Relaxed structures from a DFT study of these cases:
- Ag (Fm-3m)
- pseudomorphic Ag on Zn(0001)

They can include metastable forms and reference structures, such as a clean host or a free molecule. Learned potentials proposed many of the starting structures, and made any amorphous part.

A clean slab (Zn8), relaxed in r2SCAN+rVV10 with the first 2 atoms held:
8
Lattice="2.5944 0 0 1.2972 2.2468 0 0 0 39.1" pbc="T T F"
Zn 0 0 2
Zn 2.594 1.498 4.44
Zn 0 0 6.85
Zn 2.594 1.498 9.308
Zn 0 0 11.792
Zn 2.594 1.498 14.25
Zn 0 0 16.66
Zn 2.594 1.498 19.1

Whole layers (AgZn8), relaxed in r2SCAN+rVV10 with the first 2 atoms held:
9
Lattice="2.5944 0 0 1.2972 2.2468 0 0 0 39.1" pbc="T T F"
Zn 0 0 2
Zn 2.594 1.498 4.44
Zn 2.594 0.002 6.835
Zn 2.594 1.502 9.261
Zn 2.594 0.006 11.728
Zn 2.594 1.506 14.183
Zn 2.594 0.011 16.621
Zn 2.594 1.513 19.051
Ag 2.594 0.038 21.636

Whole layers (AgZn8), relaxed in r2SCAN+rVV10 with the first 2 atoms held:
9
Lattice="2.5944 0 0 1.2972 2.2468 0 0 0 39.1" pbc="T T F"
Zn 0 0 2
Zn 2.594 1.498 4.44
Zn 0 0 6.836
Zn 2.594 1.498 9.263
Zn 1.297 2.246 11.731
Zn 2.594 1.497 14.188
Zn 1.297 2.246 16.628
Zn 2.594 1.499 19.059
Ag 1.297 0.764 21.64

A clean slab (Zn8), relaxed in PBEsol with the first 2 atoms held:
8
Lattice="2.5966 0 0 1.2983 2.2487 0 0 0 39.1332" pbc="T T F"
Zn 0 0 2.002
Zn 2.597 1.499 4.444
Zn 0 0 6.853
Zn 2.597 1.499 9.308
Zn 0 0 11.781
Zn 2.597 1.499 14.234
Zn 0 0 16.644
Zn 2.597 1.499 19.072

Whole layers (AgZn8), relaxed in PBEsol with the first 2 atoms held:
9
Lattice="2.5966 0 0 1.2983 2.2487 0 0 0 39.1332" pbc="T T F"
Zn 0 0 2.002
Zn 2.597 1.499 4.444
Zn 1.298 2.247 6.839
Zn 2.597 1.496 9.263
Zn 1.298 2.244 11.724
Zn 2.597 1.492 14.175
Zn 1.298 2.239 16.616
Zn 2.597 1.487 19.038
Ag 1.298 0.734 21.554

A clean slab (Zn8), relaxed in rev-vdW-DF2 with the first 2 atoms held:
8
Lattice="2.6269 0 0 1.3135 2.275 0 0 0 39.5899" pbc="T T F"
Zn 0 0 2.025
Zn 2.627 1.517 4.496
Zn 0 0 6.977
Zn 2.627 1.517 9.515
Zn 0 0 12.063
Zn 2.627 1.517 14.603
Zn 0 0 17.082
Zn 2.627 1.517 19.599

Whole layers (AgZn8), relaxed in rev-vdW-DF2 with the first 2 atoms held:
9
Lattice="2.6269 0 0 1.3135 2.275 0 0 0 39.5899" pbc="T T F"
Zn 0 0 2.025
Zn 2.627 1.517 4.496
Zn 2.627 0.002 6.97
Zn 2.627 1.522 9.486
Zn 2.627 0.007 12.029
Zn 2.627 1.526 14.566
Zn 2.627 0.01 17.082
Zn 2.627 1.527 19.592
Ag 1.313 0.769 22.194

A clean slab (Zn8), relaxed in RPBE with the first 2 atoms held:
8
Lattice="2.6765 0 0 1.3383 2.3179 0 0 0 40.3375" pbc="T T F"
Zn 0 0 2.063
Zn 2.677 1.545 4.581
Zn 0 0 7.115
Zn 2.677 1.545 9.709
Zn 0 0 12.314
Zn 2.677 1.545 14.911
Zn 0 0 17.442
Zn 2.677 1.545 20.014

Whole layers (AgZn8), relaxed in RPBE with the first 2 atoms held:
9
Lattice="2.6765 0 0 1.3383 2.3179 0 0 0 40.3375" pbc="T T F"
Zn 0 0 2.063
Zn 2.677 1.545 4.581
Zn 2.677 0.002 7.106
Zn 2.676 1.548 9.675
Zn 2.677 0.003 12.273
Zn 2.677 1.546 14.864
Zn 1.338 2.317 17.432
Zn 2.677 1.542 20.002
Ag 1.338 0.765 22.701

Whole layers (Ag2Zn8), relaxed in r2SCAN+rVV10 with the first 2 atoms held:
10
Lattice="2.5944 0 0 1.2972 2.2468 0 0 0 39.1" pbc="T T F"
Zn 0 0 2
Zn 2.594 1.498 4.44
Zn 2.594 0.002 6.827
Zn 2.594 1.502 9.241
Zn 2.594 0.006 11.704
Zn 2.594 1.506 14.164
Zn 2.594 0.009 16.604
Zn 2.594 1.507 19.001
Ag 1.297 0.757 21.489
Ag 2.594 1.504 24.092

Whole layers (Ag2Zn8), relaxed in r2SCAN+rVV10 with the first 2 atoms held:
10
Lattice="2.5944 0 0 1.2972 2.2468 0 0 0 39.1" pbc="T T F"
Zn 0 0 2
Zn 2.594 1.498 4.44
Zn 2.594 0.006 6.827
Zn 2.594 1.509 9.24
Zn 2.594 0.017 11.704
Zn 2.594 1.521 14.164
Zn 2.594 0.03 16.606
Zn 2.594 1.536 19.006
Ag 1.297 0.816 21.497
Ag 2.594 0.081 24.101

Whole layers (Ag2Zn8), relaxed in PBEsol with the first 2 atoms held:
10
Lattice="2.5966 0 0 1.2983 2.2487 0 0 0 39.1332" pbc="T T F"
Zn 0 0 2.002
Zn 2.597 1.499 4.444
Zn 2.597 0.002 6.834
Zn 2.597 1.502 9.251
Zn 2.597 0.004 11.709
Zn 2.597 1.505 14.163
Zn 2.597 0.007 16.599
Zn 2.597 1.507 18.986
Ag 1.298 0.758 21.421
Ag 2.597 1.51 23.982

Whole layers (Ag2Zn8), relaxed in rev-vdW-DF2 with the first 2 atoms held:
10
Lattice="2.6269 0 0 1.3135 2.275 0 0 0 39.5899" pbc="T T F"
Zn 0 0 2.025
Zn 2.627 1.517 4.496
Zn 1.313 2.274 6.967
Zn 2.627 1.515 9.472
Zn 1.313 2.272 12.004
Zn 2.627 1.513 14.541
Zn 1.313 2.27 17.069
Zn 2.627 1.511 19.55
Ag 1.313 0.75 22.062
Ag 2.626 1.507 24.667

Whole layers (Ag2Zn8), relaxed in RPBE with the first 2 atoms held:
10
Lattice="2.6765 0 0 1.3383 2.3179 0 0 0 40.3375" pbc="T T F"
Zn 0 0 2.063
Zn 2.677 1.545 4.581
Zn 1.338 2.317 7.104
Zn 2.677 1.543 9.661
Zn 1.338 2.315 12.249
Zn 2.677 1.542 14.842
Zn 1.338 2.314 17.428
Zn 2.677 1.541 19.973
Ag 1.338 0.768 22.565
Ag 2.677 1.541 25.253

Whole layers (Ag3Zn8), relaxed in r2SCAN+rVV10 with the first 2 atoms held:
11
Lattice="2.5944 0 0 1.2972 2.2468 0 0 0 39.1" pbc="T T F"
Zn 0 0 2
Zn 2.594 1.498 4.44
Zn 1.297 2.246 6.833
Zn 2.594 1.496 9.255
Zn 1.297 2.243 11.727
Zn 2.594 1.492 14.205
Zn 1.297 2.237 16.659
Zn 2.594 1.483 19.054
Ag 1.297 0.715 21.53
Ag 2.594 1.449 24.104
Ag 1.297 2.193 26.723

Whole layers (Ag3Zn8), relaxed in r2SCAN+rVV10 with the first 2 atoms held:
11
Lattice="2.5944 0 0 1.2972 2.2468 0 0 0 39.1" pbc="T T F"
Zn 0 0 2
Zn 2.594 1.498 4.44
Zn 1.297 2.245 6.83
Zn 2.594 1.495 9.249
Zn 1.297 2.242 11.718
Zn 2.594 1.491 14.193
Zn 1.297 2.239 16.645
Zn 2.594 1.489 19.04
Ag 1.297 0.735 21.516
Ag 2.594 1.48 24.091
Ag 1.297 0.729 26.713

Whole layers (Ag3Zn8), relaxed in PBEsol with the first 2 atoms held:
11
Lattice="2.5966 0 0 1.2983 2.2487 0 0 0 39.1332" pbc="T T F"
Zn 0 0 2.002
Zn 2.597 1.499 4.444
Zn 1.298 2.241 6.835
Zn 2.597 1.484 9.254
Zn 1.298 2.226 11.716
Zn 2.597 1.468 14.179
Zn 1.298 2.21 16.623
Zn 2.597 1.452 19.006
Ag 1.298 0.686 21.428
Ag 2.597 1.417 23.962
Ag 1.298 2.157 26.532

Whole layers (Ag3Zn8), relaxed in rev-vdW-DF2 with the first 2 atoms held:
11
Lattice="2.6269 0 0 1.3135 2.275 0 0 0 39.5899" pbc="T T F"
Zn 0 0 2.025
Zn 2.627 1.517 4.496
Zn 2.624 0.001 6.974
Zn 2.622 1.518 9.489
Zn 2.619 0.002 12.024
Zn 2.616 1.519 14.578
Zn 2.613 0.002 17.121
Zn 2.61 1.518 19.601
Ag 1.288 0.757 22.102
Ag 2.596 1.514 24.684
Ag 3.907 2.272 27.308

Whole layers (Ag3Zn8), relaxed in RPBE with the first 2 atoms held:
11
Lattice="2.6765 0 0 1.3383 2.3179 0 0 0 40.3375" pbc="T T F"
Zn 0 0 2.063
Zn 2.677 1.545 4.581
Zn 2.676 0.004 7.116
Zn 2.675 1.552 9.691
Zn 2.675 0.01 12.284
Zn 2.675 1.558 14.9
Zn 2.676 0.013 17.505
Zn 2.678 1.558 20.05
Ag 1.349 0.78 22.628
Ag 2.692 1.551 25.292
Ag 0.02 0.01 28.011

Whole layers (AgZn8), relaxed in r2SCAN+rVV10 with the first 2 atoms held:
9
Lattice="2.5944 0 0 1.2972 2.2468 0 0 0 39.1" pbc="T T F"
Zn 0 0 2
Zn 2.594 1.498 4.44
Zn 2.594 0.002 6.833
Zn 2.594 1.503 9.281
Zn 2.594 0.007 11.771
Zn 2.594 1.509 14.24
Zn 2.594 0.014 16.657
Ag 2.594 1.522 19.136
Zn 2.594 0.022 21.656

Whole layers (AgZn8), relaxed in r2SCAN+rVV10 with the first 2 atoms held:
9
Lattice="2.5944 0 0 1.2972 2.2468 0 0 0 39.1" pbc="T T F"
Zn 0 0 2
Zn 2.594 1.498 4.44
Zn 0 0 6.835
Zn 2.594 1.498 9.284
Zn 1.297 2.246 11.772
Zn 2.594 1.497 14.239
Zn 1.297 2.246 16.652
Ag 2.594 1.497 19.137
Zn 1.297 0.747 21.663

Whole layers (AgZn8), relaxed in PBEsol with the first 2 atoms held:
9
Lattice="2.5966 0 0 1.2983 2.2487 0 0 0 39.1332" pbc="T T F"
Zn 0 0 2.002
Zn 2.597 1.499 4.444
Zn 0 0 6.839
Zn 2.597 1.499 9.286
Zn 1.298 2.248 11.763
Zn 2.597 1.498 14.224
Zn 1.298 2.247 16.634
Ag 2.597 1.497 19.07
Zn 1.298 2.248 21.547

Whole layers (AgZn8), relaxed in rev-vdW-DF2 with the first 2 atoms held:
9
Lattice="2.6269 0 0 1.3135 2.275 0 0 0 39.5899" pbc="T T F"
Zn 0 0 2.025
Zn 2.627 1.517 4.496
Zn 2.627 0.002 6.957
Zn 2.627 1.52 9.478
Zn 2.627 0.005 12.035
Zn 2.627 1.523 14.569
Zn 2.627 0.007 17.051
Ag 2.627 1.523 19.549
Zn 2.627 0.009 22.089

Whole layers (AgZn8), relaxed in RPBE with the first 2 atoms held:
9
Lattice="2.6765 0 0 1.3383 2.3179 0 0 0 40.3375" pbc="T T F"
Zn 0 0 2.063
Zn 2.677 1.545 4.581
Zn 0 0 7.092
Zn 2.676 1.545 9.663
Zn 1.338 2.318 12.276
Zn 2.677 1.545 14.864
Zn 1.338 2.317 17.401
Ag 2.676 1.544 19.966
Zn 1.338 2.317 22.576
